Relaxed point defects in WMo3Se8 (P-6m2)

Each is one defect in a periodic cell, named by the atoms that it adds and removes. Nearby atoms may have rearranged, and its site needn't be the most stable one. Unless it was free, the lattice is the bulk crystal's, which may come from another functional.

One Se vacancy (Mo27Se71W9, charge -1, atomic moments summing to 0.9 μB), loosely relaxed in r2SCAN+rVV10:
107
Lattice="9.9119 0 0 4.956 8.584 0 0 0 26.2119" pbc="T T T"
W 6.625 0.011 0.014
W 4.944 2.855 0.034
W 6.592 5.72 0.035
W 9.889 5.693 0.009
W 13.207 5.716 0.036
W 8.236 8.577 0.008
Se 3.229 1.887 1.669
Se 6.683 1.918 1.661
Se 8.287 4.709 1.669
Se 11.512 4.688 1.656
Se 4.944 4.765 1.698
Se 9.916 7.626 1.657
Se 6.581 7.693 1.679
Se 13.268 7.701 1.661
Se 3.305 0.003 4.894
Se 6.613 0.003 4.893
Se 9.913 0.01 4.897
Se 4.957 2.861 4.896
Se 8.267 2.859 4.896
Se 11.562 2.86 4.898
Se 6.612 5.725 4.894
Se 9.914 5.723 4.894
Se 13.215 5.725 4.894
Mo 3.309 1.911 6.556
Mo 6.616 1.912 6.555
Mo 9.918 1.915 6.565
Mo 4.961 4.776 6.553
Mo 8.266 4.772 6.554
Mo 11.57 4.774 6.556
Mo 6.614 7.635 6.554
Mo 9.918 7.637 6.552
Mo 13.222 7.635 6.554
Se 0.002 0 8.216
Se 3.307 0 8.212
Se 6.611 0.001 8.212
Se 1.658 2.865 8.217
Se 4.958 2.864 8.211
Se 8.26 2.865 8.217
Se 3.306 5.725 8.213
Se 6.611 5.724 8.212
Se 9.913 5.726 8.212
Se 3.3 1.906 11.444
Se 6.606 1.905 11.444
Se 9.909 1.906 11.444
Se 4.953 4.767 11.445
Se 8.256 4.767 11.444
Se 11.561 4.767 11.443
Se 6.606 7.628 11.443
Se 9.909 7.628 11.444
Se 13.212 7.629 11.443
Mo 4.949 2.855 13.103
Mo 8.253 2.857 13.103
Mo 11.558 2.857 13.103
Mo 6.601 5.719 13.103
Mo 9.905 5.717 13.103
Mo 13.208 5.72 13.103
Mo 8.253 8.58 13.103
Mo 11.558 8.579 13.103
Mo 14.861 8.578 13.103
Se 3.3 1.906 14.762
Se 6.606 1.906 14.762
Se 9.909 1.905 14.761
Se 4.953 4.767 14.761
Se 8.256 4.767 14.762
Se 11.561 4.767 14.762
Se 6.606 7.629 14.762
Se 9.909 7.628 14.762
Se 13.213 7.629 14.762
Se 0.001 0.002 17.99
Se 3.304 0.002 17.989
Se 6.609 0.001 17.99
Se 1.653 2.861 17.99
Se 4.957 2.863 17.991
Se 8.261 2.862 17.991
Se 3.304 5.724 17.99
Se 6.609 5.724 17.99
Se 9.913 5.724 17.99
Mo 3.308 1.911 19.648
Mo 6.613 1.911 19.648
Mo 9.917 1.913 19.649
Mo 4.96 4.775 19.648
Mo 8.264 4.774 19.648
Mo 11.569 4.773 19.648
Mo 6.613 7.634 19.648
Mo 9.916 7.636 19.647
Mo 13.219 7.634 19.648
Se 0.001 0 21.306
Se 3.305 0.001 21.308
Se 6.608 0 21.309
Se 1.654 2.863 21.308
Se 4.957 2.863 21.308
Se 8.26 2.864 21.306
Se 6.608 5.724 21.307
Se 9.913 5.725 21.307
Se 13.215 5.724 21.31
Se 9.889 1.909 24.455
Se 3.278 1.923 24.579
Se 6.603 1.921 24.564
Se 11.567 4.728 24.591
Se 4.94 4.765 24.599
Se 8.231 4.773 24.552
Se 6.582 7.624 24.563
Se 9.917 7.625 24.574
Se 13.241 7.636 24.582
W 9.952 0.1 26.186
W 11.449 2.755 26.202
W 8.314 2.852 26.158

One Se vacancy (Mo57Se151W19), relaxed in r2SCAN+rVV10:
227
Lattice="11.5639 8.584 0 -1.652 14.3066 0 4.956 -2.8613 26.2119" pbc="T T T"
W -0.001 0 0
W 1.651 2.861 0
W -0.001 5.723 0
W 3.303 5.723 0
W 6.607 5.723 0
W 1.651 8.584 0
W 4.955 8.584 0
W 8.259 8.584 0
W -0.001 11.445 0
W 3.303 11.446 0
W 6.607 11.446 0
W 9.911 11.446 0
W 1.651 14.307 -0.001
W 4.955 14.307 0
W 8.259 14.307 0
W 3.303 17.168 0
W 6.607 17.168 0
W 9.911 17.168 0
W 8.259 20.029 0
Se 1.65 4.768 1.662
Se 4.954 4.768 1.662
Se -0.002 7.629 1.662
Se 3.302 7.63 1.662
Se 6.606 7.63 1.662
Se 9.91 7.63 1.662
Se 1.65 10.491 1.662
Se 4.954 10.491 1.662
Se 8.258 10.491 1.662
Se 11.562 10.491 1.662
Se -0.002 13.352 1.662
Se 3.302 13.352 1.662
Se 6.606 13.352 1.662
Se 9.91 13.352 1.662
Se 1.65 16.213 1.662
Se 4.954 16.214 1.662
Se 8.258 16.213 1.662
Se 6.606 19.075 1.662
Se 9.91 19.075 1.662
Se 1.656 2.865 4.89
Se 4.958 2.864 4.897
Se 3.307 5.725 4.897
Se 6.61 5.725 4.897
Se 1.654 8.586 4.898
Se 4.958 8.586 4.898
Se 8.262 8.586 4.895
Se 11.566 8.584 4.89
Se 0.002 11.447 4.897
Se 3.306 11.447 4.898
Se 6.609 11.448 4.897
Se 9.912 11.449 4.89
Se 1.655 14.309 4.895
Se 4.958 14.309 4.898
Se 8.261 14.309 4.897
Se 11.566 14.31 4.896
Se 6.61 17.17 4.899
Se 9.913 17.17 4.898
Se 8.262 20.031 4.897
Mo 11.565 10.493 6.545
Mo 3.303 1.909 6.555
Mo 1.653 4.769 6.555
Mo 4.957 4.77 6.557
Mo 8.262 4.771 6.558
Mo 3.305 7.631 6.558
Mo 6.61 7.632 6.557
Mo 9.915 7.633 6.554
Mo 1.653 10.493 6.558
Mo 4.958 10.493 6.558
Mo 8.263 10.493 6.554
Mo 0 13.356 6.554
Mo 3.304 13.355 6.557
Mo 6.609 13.354 6.558
Mo 9.914 13.353 6.555
Mo 4.957 16.215 6.558
Mo 8.262 16.215 6.558
Mo 11.565 16.215 6.558
Mo 9.913 19.077 6.557
Se 1.648 2.86 8.212
Se 4.954 2.863 8.216
Se 3.304 5.723 8.216
Se 6.61 5.726 8.217
Se 9.915 5.729 8.216
Se 1.654 8.586 8.217
Se 4.959 8.586 8.217
Se 8.265 8.588 8.215
Se 11.566 8.594 8.212
Se 3.306 11.448 8.217
Se 6.613 11.446 8.216
Se 9.92 11.444 8.212
Se 1.651 14.311 8.215
Se 4.957 14.308 8.217
Se 8.264 14.306 8.217
Se 11.566 14.306 8.216
Se 6.609 17.17 8.217
Se 9.914 17.171 8.217
Se 11.565 20.035 8.216
Se 3.202 1.91 11.443
Se 1.6 4.681 11.443
Se 4.947 4.767 11.411
Se 8.268 4.784 11.409
Se 3.296 7.616 11.414
Se 6.635 7.646 11.426
Se 9.963 7.718 11.443
Se 13.164 7.715 11.443
Se 1.642 10.505 11.414
Se 4.969 10.492 11.414
Se 8.357 10.495 11.444
Se 6.61 13.345 11.411
Se 9.957 13.265 11.443
Se 3.275 13.368 11.426
Se 4.935 16.215 11.409
Se 8.264 16.198 11.407
Se 11.563 16.184 11.425
Se 9.913 19.085 11.41
Mo 3.27 0.02 13.099
Mo 4.932 2.862 13.072
Mo 3.289 5.704 13.073
Mo 6.609 5.724 13.069
Mo 9.921 5.743 13.07
Mo 1.648 8.584 13.071
Mo 4.957 8.583 13.069
Mo 8.294 8.605 13.099
Mo 11.564 8.674 13.147
Mo 3.303 11.448 13.07
Mo 6.627 11.444 13.075
Mo 9.987 11.404 13.146
Mo 13.136 11.402 13.147
Mo 4.952 14.309 13.068
Mo 8.269 14.289 13.071
Mo 11.561 14.269 13.099
Mo 6.605 17.168 13.061
Mo 9.91 17.166 13.066
Mo 11.553 20.05 13.074
Se 6.6 1.913 14.723
Se 4.952 4.769 14.726
Se 8.265 4.77 14.722
Se 3.3 7.623 14.727
Se 6.613 7.632 14.731
Se 1.645 10.497 14.726
Se 4.959 10.491 14.727
Se 3.299 13.356 14.731
Se 6.608 13.352 14.726
Se 8.255 16.208 14.722
Se 11.559 16.21 14.731
Se 9.909 19.078 14.726
Se 3.283 1.928 14.761
Se 9.938 7.636 14.76
Se 13.189 7.639 14.762
Se 8.278 10.511 14.762
Se 11.562 10.492 14.849
Se 9.902 13.329 14.762
Se 13.22 13.327 14.762
Se 3.307 0.001 17.991
Se 4.958 2.862 17.99
Se 8.262 2.862 17.988
Se 3.306 5.724 17.99
Se 6.61 5.724 17.988
Se 9.914 5.724 17.99
Se 13.218 5.724 17.99
Se 4.958 8.585 17.989
Se 8.261 8.585 17.991
Se 11.566 8.584 17.993
Se 3.306 11.446 17.989
Se 6.61 11.446 17.99
Se 9.913 11.447 17.993
Se 13.219 11.447 17.993
Se 4.958 14.307 17.989
Se 8.262 14.308 17.99
Se 11.566 14.308 17.99
Se 9.914 17.17 17.988
Se 13.218 17.169 17.989
Mo 6.61 1.908 19.649
Mo 4.957 4.769 19.65
Mo 8.261 4.769 19.649
Mo 11.565 4.769 19.65
Mo 3.305 7.63 19.65
Mo 6.609 7.63 19.65
Mo 4.957 10.491 19.65
Mo 6.609 13.353 19.65
Mo 8.262 16.215 19.649
Mo 11.565 16.215 19.65
Mo 13.217 19.075 19.65
Mo 4.958 -0.954 19.65
Mo 3.306 1.908 19.651
Mo 9.913 7.63 19.651
Mo 13.218 7.63 19.651
Mo 8.261 10.492 19.651
Mo 11.565 10.492 19.652
Mo 9.913 13.354 19.651
Mo 13.217 13.354 19.651
Se 6.61 0.001 21.31
Se 4.959 2.863 21.31
Se 8.262 2.863 21.309
Se 3.307 5.724 21.31
Se 6.61 5.723 21.31
Se 9.914 5.723 21.31
Se 13.218 5.723 21.31
Se 4.958 8.585 21.31
Se 8.261 8.585 21.311
Se 11.566 8.585 21.312
Se 14.871 8.585 21.311
Se 3.306 11.446 21.31
Se 6.609 11.447 21.31
Se 9.914 11.447 21.312
Se 13.219 11.447 21.312
Se 8.262 14.309 21.31
Se 11.566 14.308 21.311
Se 9.914 17.169 21.31
Se 13.218 17.169 21.31
Se 4.954 -0.955 24.549
Se 6.606 1.907 24.549
Se 9.91 1.907 24.549
Se 4.954 4.768 24.55
Se 8.258 4.768 24.55
Se 11.562 4.768 24.549
Se 6.606 7.629 24.55
Se 9.91 7.63 24.549
Se 13.214 7.629 24.549
Se 4.954 10.491 24.549
Se 8.258 10.491 24.549
Se 11.562 10.491 24.549
Se 14.866 10.491 24.549
Se 6.606 13.352 24.549
Se 9.91 13.352 24.549
Se 13.214 13.353 24.549
Se 11.562 16.214 24.549
Se 14.866 16.213 24.55
Se 13.214 19.075 24.549

One Se vacancy (Mo57Se151W19, charge -2), relaxed in r2SCAN+rVV10:
227
Lattice="11.5639 8.584 0 -1.652 14.3066 0 4.956 -2.8613 26.2119" pbc="T T T"
W 1.651 2.862 0.001
W -0.002 5.723 0.001
W 3.303 5.723 0.001
W 6.606 5.723 0.001
W 1.651 8.584 0.001
W 4.955 8.584 0.001
W 8.259 8.584 0.001
W 11.562 8.584 0.001
W -0.002 11.445 0.001
W 3.303 11.446 0.001
W 6.607 11.445 0.001
W 9.911 11.446 0.001
W 1.651 14.307 0.001
W 4.955 14.307 0.001
W 8.259 14.307 0.001
W 3.303 17.169 0.001
W 6.607 17.168 0.001
W 9.91 17.168 0.001
W 8.259 20.029 0.001
Se 1.651 4.769 1.665
Se 4.954 4.769 1.665
Se -0.002 7.63 1.665
Se 3.303 7.63 1.665
Se 6.607 7.63 1.665
Se 9.91 7.63 1.665
Se 1.65 10.491 1.665
Se 4.955 10.491 1.665
Se 8.259 10.491 1.665
Se 11.563 10.491 1.665
Se -0.002 13.353 1.664
Se 3.303 13.353 1.664
Se 6.607 13.353 1.664
Se 9.91 13.353 1.665
Se 1.651 16.214 1.664
Se 4.955 16.214 1.665
Se 8.258 16.214 1.665
Se 6.606 19.075 1.665
Se 9.91 19.075 1.665
Se 1.656 2.866 4.898
Se 4.959 2.865 4.905
Se 3.307 5.727 4.904
Se 6.612 5.726 4.905
Se 1.655 8.588 4.904
Se 4.96 8.588 4.906
Se 8.263 8.586 4.903
Se 11.567 8.585 4.898
Se 0.002 11.449 4.903
Se 3.308 11.449 4.905
Se 6.611 11.448 4.903
Se 9.912 11.451 4.897
Se 1.655 14.31 4.903
Se 4.959 14.31 4.904
Se 8.262 14.31 4.903
Se 11.567 14.311 4.9
Se 6.61 17.172 4.905
Se 9.914 17.173 4.902
Se 8.262 20.034 4.903
Mo 3.303 1.911 6.562
Mo 1.653 4.772 6.561
Mo 4.959 4.772 6.564
Mo 8.264 4.773 6.565
Mo 3.306 7.633 6.565
Mo 6.612 7.633 6.566
Mo 9.917 7.636 6.563
Mo 1.655 10.496 6.563
Mo 4.961 10.496 6.565
Mo 8.266 10.495 6.562
Mo 11.565 10.495 6.553
Mo 0.001 13.358 6.563
Mo 3.306 13.357 6.564
Mo 6.611 13.355 6.564
Mo 9.917 13.356 6.561
Mo 4.959 16.217 6.565
Mo 8.263 16.218 6.563
Mo 11.565 16.217 6.563
Mo 9.914 19.079 6.563
Se 1.647 2.862 8.222
Se 4.955 2.864 8.225
Se 3.303 5.725 8.226
Se 6.611 5.726 8.227
Se 9.916 5.73 8.227
Se 1.653 8.589 8.225
Se 4.959 8.589 8.227
Se 8.267 8.59 8.227
Se 11.567 8.594 8.224
Se 3.307 11.45 8.227
Se 6.616 11.448 8.226
Se 9.92 11.447 8.223
Se 1.652 14.312 8.226
Se 4.959 14.31 8.227
Se 8.265 14.309 8.225
Se 11.566 14.31 8.224
Se 6.612 17.171 8.227
Se 9.914 17.173 8.227
Se 11.566 20.035 8.226
Se 1.583 4.713 11.429
Se 4.94 4.771 11.413
Se 8.266 4.793 11.413
Se 3.297 7.624 11.415
Se 6.64 7.654 11.43
Se 1.649 10.516 11.422
Se 4.981 10.496 11.416
Se 6.622 13.35 11.415
Se 9.972 13.305 11.425
Se 3.282 13.374 11.43
Se 4.931 16.221 11.408
Se 8.266 16.212 11.416
Se 11.566 16.207 11.432
Se 9.914 19.097 11.426
Se 3.178 1.922 11.459
Se 9.978 7.714 11.452
Se 13.161 7.711 11.456
Se 8.393 10.52 11.466
Mo 3.274 0.01 13.103
Mo 4.928 2.87 13.073
Mo 8.251 2.868 13.064
Mo 3.283 5.713 13.073
Mo 6.603 5.73 13.071
Mo 9.917 5.744 13.085
Mo 1.655 8.595 13.076
Mo 4.959 8.586 13.072
Mo 8.304 8.598 13.1
Mo 13.086 11.448 13.14
Mo 3.316 11.455 13.074
Mo 6.635 11.452 13.08
Mo 4.958 14.316 13.069
Mo 8.277 14.302 13.075
Mo 11.559 14.3 13.108
Mo 9.911 17.178 13.076
Mo 11.561 20.052 13.089
Mo 11.572 8.617 13.197
Mo 10.038 11.482 13.152
Se 3.266 1.935 14.748
Se 6.594 1.917 14.725
Se 4.945 4.771 14.725
Se 8.255 4.772 14.727
Se 3.304 7.628 14.729
Se 6.616 7.639 14.731
Se 1.66 10.503 14.734
Se 4.972 10.495 14.73
Se 8.298 10.521 14.749
Se 3.308 13.366 14.734
Se 6.616 13.359 14.727
Se 8.251 16.221 14.726
Se 11.565 16.232 14.741
Se 9.909 19.084 14.741
Se 9.914 7.622 14.784
Se 13.22 7.626 14.79
Se 13.217 13.344 14.768
Se 9.905 13.36 14.78
Se 11.561 10.482 14.856
Se 3.307 0.003 17.988
Se 4.957 2.862 17.985
Se 8.262 2.862 17.985
Se 3.304 5.723 17.987
Se 6.608 5.723 17.987
Se 9.914 5.723 17.987
Se 13.218 5.722 17.987
Se 4.957 8.585 17.987
Se 8.262 8.586 17.99
Se 11.566 8.584 17.989
Se 3.306 11.447 17.987
Se 6.611 11.447 17.988
Se 9.914 11.448 17.988
Se 13.218 11.447 17.989
Se 4.959 14.308 17.987
Se 8.263 14.308 17.986
Se 11.566 14.308 17.986
Se 9.913 17.17 17.985
Se 13.217 17.169 17.988
Mo 6.609 1.909 19.649
Mo 4.956 4.768 19.65
Mo 8.261 4.768 19.649
Mo 3.305 7.63 19.65
Mo 4.957 10.492 19.65
Mo 8.263 16.215 19.649
Mo 4.958 -0.953 19.651
Mo 3.308 1.91 19.651
Mo 11.565 4.769 19.65
Mo 6.609 7.63 19.65
Mo 9.915 7.631 19.651
Mo 13.218 7.631 19.651
Mo 8.263 10.494 19.652
Mo 11.565 10.492 19.651
Mo 6.611 13.355 19.65
Mo 9.916 13.355 19.651
Mo 13.216 13.355 19.651
Mo 11.563 16.214 19.651
Mo 13.218 19.076 19.65
Se 6.61 0.002 21.31
Se 4.959 2.863 21.312
Se 8.262 2.862 21.31
Se 3.305 5.723 21.311
Se 6.609 5.723 21.309
Se 9.913 5.723 21.31
Se 13.218 5.723 21.311
Se 4.957 8.585 21.31
Se 8.262 8.585 21.311
Se 11.566 8.586 21.312
Se 14.87 8.586 21.311
Se 3.306 11.447 21.31
Se 6.609 11.447 21.31
Se 9.915 11.448 21.313
Se 13.217 11.447 21.312
Se 8.263 14.309 21.311
Se 11.566 14.308 21.313
Se 9.913 17.17 21.312
Se 13.217 17.168 21.311
Se 4.955 -0.954 24.55
Se 6.607 1.907 24.549
Se 9.91 1.907 24.549
Se 4.954 4.768 24.55
Se 8.259 4.769 24.55
Se 11.562 4.768 24.549
Se 9.911 7.63 24.549
Se 13.215 7.63 24.55
Se 4.954 10.491 24.55
Se 8.259 10.491 24.549
Se 11.563 10.491 24.549
Se 14.867 10.491 24.549
Se 6.607 13.353 24.549
Se 9.911 13.353 24.549
Se 13.214 13.353 24.549
Se 11.562 16.214 24.549
Se 14.866 16.213 24.55
Se 13.214 19.075 24.549
Se 6.607 7.63 24.55

One Se vacancy (Mo27Se71W9, charge -1, atomic moments summing to 0.9 μB), relaxed in HSE06:
107
Lattice="9.9119 0 0 4.956 8.584 0 0 0 26.2119" pbc="T T T"
W 4.951 2.857 -0.001
W 8.255 2.857 -0.001
W 11.559 2.857 -0.001
W 6.603 5.718 -0.001
W 9.907 5.718 -0.001
W 13.211 5.718 -0.001
W 8.255 8.58 -0.001
W 11.559 8.58 -0.001
W 14.863 8.579 -0.001
Se 3.304 1.907 1.639
Se 6.608 1.908 1.639
Se 9.912 1.908 1.639
Se 4.956 4.769 1.639
Se 8.26 4.769 1.639
Se 11.564 4.769 1.639
Se 6.608 7.63 1.639
Se 9.912 7.63 1.639
Se 13.216 7.63 1.639
Se 0.003 -0.001 4.93
Se 3.308 0.001 4.935
Se 6.61 0.002 4.935
Se 1.657 2.865 4.93
Se 4.959 2.864 4.934
Se 8.26 2.865 4.931
Se 3.307 5.725 4.934
Se 6.61 5.725 4.935
Se 9.914 5.727 4.935
Mo 3.309 1.914 6.566
Mo 6.615 1.914 6.567
Mo 9.918 1.913 6.558
Mo 4.962 4.775 6.568
Mo 8.267 4.774 6.567
Mo 11.57 4.774 6.566
Mo 6.614 7.637 6.567
Mo 9.919 7.637 6.569
Mo 13.223 7.637 6.567
Se 3.306 0.004 8.205
Se 6.613 0.004 8.207
Se 9.914 0.009 8.203
Se 4.958 2.862 8.204
Se 8.268 2.86 8.203
Se 11.562 2.861 8.202
Se 3.305 5.725 8.204
Se 6.611 5.726 8.204
Se 9.916 5.724 8.205
Se 8.302 4.733 11.436
Se 11.513 4.713 11.449
Se 4.957 4.767 11.432
Se 6.592 7.682 11.441
Se 3.229 1.899 11.453
Se 6.68 1.924 11.465
Se 9.913 7.632 11.457
Se 13.263 7.679 11.462
Mo 0.041 0.001 13.149
Mo 3.285 0 13.081
Mo 6.615 0.001 13.07
Mo 11.472 2.817 13.104
Mo 4.946 2.861 13.066
Mo 8.303 2.9 13.143
Mo 3.298 5.708 13.065
Mo 6.612 5.721 13.067
Mo 9.904 5.707 13.084
Se 3.277 1.927 14.701
Se 6.607 1.914 14.71
Se 11.567 4.738 14.705
Se 4.953 4.765 14.684
Se 8.246 4.783 14.737
Se 6.617 7.609 14.738
Se 9.916 7.635 14.704
Se 13.212 7.616 14.716
Se 9.893 1.893 14.763
Se 0.003 0 18.003
Se 3.308 0.001 18.004
Se 6.61 0.001 18.003
Se 1.655 2.862 18.003
Se 4.958 2.862 18.003
Se 8.262 2.862 18.003
Se 3.307 5.723 18.003
Se 6.61 5.723 18.005
Se 9.915 5.724 18.004
Mo 3.31 1.912 19.642
Mo 6.614 1.912 19.641
Mo 9.918 1.911 19.64
Mo 4.962 4.773 19.642
Mo 8.267 4.773 19.641
Mo 11.57 4.773 19.642
Mo 6.614 7.635 19.641
Mo 9.918 7.634 19.642
Mo 13.222 7.634 19.641
Se 0.003 0.001 21.274
Se 3.306 0.001 21.275
Se 6.611 0.001 21.275
Se 1.654 2.862 21.274
Se 4.958 2.862 21.275
Se 8.263 2.862 21.274
Se 3.306 5.723 21.275
Se 6.61 5.723 21.274
Se 9.915 5.723 21.275
Se 3.304 1.908 24.572
Se 6.608 1.908 24.572
Se 9.912 1.908 24.572
Se 4.956 4.769 24.572
Se 8.26 4.769 24.571
Se 11.564 4.769 24.572
Se 6.608 7.63 24.571
Se 9.912 7.63 24.571
Se 13.216 7.63 24.571

As in place of one Se atom (AsMo27Se71W9, charge +1), relaxed in r2SCAN+rVV10:
108
Lattice="9.912 0 0 4.956 8.5841 0 0 0 26.2155" pbc="T T T"
W 1.651 2.86 0.027
W 4.955 2.86 0.027
W 8.259 2.86 0.028
W 3.303 5.721 0.027
W 6.607 5.721 0.028
W 9.911 5.721 0.028
W 4.955 8.583 0.028
W 8.259 8.583 0.027
W 11.563 8.583 0.027
Se 3.308 1.911 1.687
Se 6.611 1.911 1.687
Se 9.916 1.912 1.687
Se 4.959 4.772 1.687
Se 8.264 4.772 1.688
Se 11.568 4.772 1.687
Se 6.612 7.634 1.687
Se 9.916 7.634 1.687
Se 13.219 7.634 1.687
Se 3.304 0.004 4.966
Se 6.608 0.005 4.966
Se 9.911 0 4.966
Se 1.657 2.858 4.966
Se 4.951 2.856 4.965
Se 8.248 2.856 4.965
Se 3.309 5.718 4.965
Se 6.598 5.713 4.964
Se 9.91 5.721 4.965
Mo 3.313 1.912 6.625
Mo 6.602 1.911 6.625
Mo 9.913 1.909 6.621
Mo 4.955 4.762 6.624
Mo 8.262 4.771 6.615
Mo 11.573 4.77 6.617
Mo 6.607 7.632 6.621
Mo 9.916 7.639 6.617
Mo 13.23 7.638 6.627
Se 1.646 2.853 8.264
Se 4.952 2.858 8.272
Se 8.256 2.855 8.261
Se 3.304 5.722 8.267
Se 6.6 5.72 8.26
Se 9.909 5.719 8.257
As 4.955 8.581 8.274
Se 8.25 8.58 8.265
Se 11.565 8.581 8.268
Se 3.308 1.911 11.375
Se 6.614 1.911 11.375
Se 9.917 1.903 11.372
Se 4.961 4.774 11.375
Se 8.265 4.773 11.374
Se 11.57 4.773 11.373
Se 6.605 7.638 11.372
Se 9.918 7.635 11.373
Se 13.23 7.639 11.371
Mo 0.001 0 13.027
Mo 4.956 2.861 13.021
Mo 8.261 2.86 13.022
Mo 11.562 2.86 13.021
Mo 3.304 5.724 13.021
Mo 6.608 5.724 13.022
Mo 9.912 5.722 13.021
Mo 8.259 8.582 13.02
Mo 11.566 8.582 13.02
Se 3.307 1.91 14.682
Se 6.612 1.91 14.682
Se 9.916 1.913 14.686
Se 4.96 4.773 14.682
Se 8.264 4.773 14.682
Se 11.568 4.773 14.682
Se 6.614 7.633 14.685
Se 9.916 7.634 14.681
Se 13.219 7.633 14.685
Se 0.001 0 17.988
Se 3.305 0 17.988
Se 6.609 0 17.988
Se 1.653 2.861 17.988
Se 4.957 2.861 17.988
Se 8.261 2.861 17.988
Se 3.305 5.722 17.988
Se 6.609 5.723 17.988
Se 9.913 5.722 17.988
Mo 3.308 1.911 19.646
Mo 6.613 1.911 19.646
Mo 9.917 1.911 19.646
Mo 4.96 4.773 19.646
Mo 8.264 4.773 19.647
Mo 11.568 4.773 19.647
Mo 6.612 7.634 19.647
Mo 9.917 7.634 19.647
Mo 13.221 7.634 19.647
Se 0.001 0 21.304
Se 3.305 0 21.304
Se 6.609 0 21.304
Se 1.652 2.861 21.304
Se 4.956 2.861 21.304
Se 8.261 2.861 21.304
Se 3.304 5.723 21.304
Se 6.609 5.723 21.304
Se 9.913 5.723 21.304
Se 3.307 1.911 24.581
Se 6.612 1.911 24.581
Se 9.915 1.911 24.582
Se 4.959 4.772 24.581
Se 8.263 4.772 24.582
Se 11.567 4.772 24.582
Se 6.611 7.633 24.582
Se 9.915 7.633 24.582
Se 13.22 7.634 24.582
